Relaxed crystal structures

LiSn (I41/amd), relaxed in r2SCAN:
{"group": "I4_1/amd", "origin": 2, "cell": {"a": 4.432, "c": 25.852}, "sites": [["Li", "4a", 0, 0.75, 0.125], ["Li", "8e", 0, 0.25, 0.0372], ["Sn", "4b", 0, 0.25, 0.375], ["Sn", "8e", 0, 0.25, 0.2039]]}

Li5Sn2 (R-3m), relaxed in r2SCAN:
{"group": "R-3m", "cell": {"a": 4.713, "c": 19.687}, "sites": [["Sn", "6c", 0, 0, 0.0731], ["Li", "6c", 0, 0, 0.2135], ["Li", "6c", 0, 0, 0.3545], ["Li", "3b", 0, 0, 0.5]]}

Li7Sn (Im-3m), relaxed in r2SCAN:
{"group": "Im-3m", "cell": {"a": 6.697}, "sites": [["Sn", "2a", 0, 0, 0], ["Li", "6b", 0, 0.5, 0.5], ["Li", "8c", 0.25, 0.25, 0.25]]}

Li7Sn (Fm-3m), relaxed in r2SCAN:
{"group": "Fm-3m", "cell": {"a": 8.465}, "sites": [["Sn", "4a", 0, 0, 0], ["Li", "4b", 0.5, 0.5, 0.5], ["Li", "24d", 0, 0.25, 0.25]]}

Li8Sn (R-3), relaxed in r2SCAN:
{"group": "R-3", "cell": {"a": 8.16, "c": 8.765}, "sites": [["Sn", "3a", 0, 0, 0], ["Li", "6c", 0, 0, 0.3274], ["Li", "18f", 0.3334, 0.0049, 0.1329]]}

LiSn (Fd-3m), relaxed in r2SCAN:
{"group": "Fd-3m", "origin": 2, "cell": {"a": 7.176}, "sites": [["Sn", "8a", 0.125, 0.125, 0.125], ["Li", "8b", 0.375, 0.375, 0.375]]}

Li2Sn (P-3m1), relaxed in r2SCAN:
{"group": "P-3m1", "cell": {"a": 4.665, "c": 2.988}, "sites": [["Sn", "1a", 0, 0, 0], ["Li", "2d", "1/3", "2/3", 0.4082]]}

Li11Sn4 (Pm-3m), relaxed in r2SCAN:
{"group": "Pm-3m", "cell": {"a": 6.564}, "sites": [["Sn", "1a", 0, 0, 0], ["Sn", "3c", 0, 0.5, 0.5], ["Li", "3d", 0.5, 0, 0], ["Li", "8g", 0.2588, 0.2588, 0.2588]]}

Li9Sn (I41/a), relaxed in r2SCAN:
{"group": "I4_1/a", "origin": 1, "cell": {"a": 9.565, "c": 8.445}, "sites": [["Sn", "4a", 0, 0, 0], ["Li", "4b", 0, 0, 0.5], ["Li", "16f", 0.1933, 0.0859, 0.2396], ["Li", "16f", 0.2033, 0.1023, 0.764]]}

Li8Sn (I4/mmm), relaxed in r2SCAN:
{"group": "I4/mmm", "cell": {"a": 8.699, "c": 4.631}, "sites": [["Sn", "2a", 0, 0, 0], ["Li", "8h", 0.3451, 0.3451, 0], ["Li", "8i", 0.3246, 0, 0]]}

Li7Sn3 (P21/m), relaxed in r2SCAN:
{"group": "P2_1/m", "cell": {"a": 9.411, "b": 4.726, "c": 8.52, "beta": 106.06}, "sites": [["Sn", "2e", 0.7745, 0.25, 0.5974], ["Sn", "2e", 0.0828, 0.25, 0.8036], ["Sn", "2e", 0.5682, 0.25, 0.8029], ["Li", "2e", 0.2756, 0.25, 0.6042], ["Li", "2e", 0.8708, 0.25, -0.0062], ["Li", "2e", 0.3777, 0.25, 0.0039], ["Li", "2e", 0.1655, 0.25, 0.1861], ["Li", "2e", 0.6796, 0.25, 0.2019], ["Li", "2e", 0.9851, 0.25, 0.4004], ["Li", "2e", 0.4646, 0.25, 0.3994]]}

Li7Sn (Pm-3), relaxed in r2SCAN:
{"group": "Pm-3", "cell": {"a": 5.368}, "sites": [["Sn", "1a", 0, 0, 0], ["Li", "1b", 0.5, 0.5, 0.5], ["Li", "6f", 0.2376, 0, 0.5]]}

LiSn (Pm-3m), relaxed in r2SCAN:
{"group": "Pm-3m", "cell": {"a": 3.423}, "sites": [["Sn", "1a", 0, 0, 0], ["Li", "1b", 0.5, 0.5, 0.5]]}
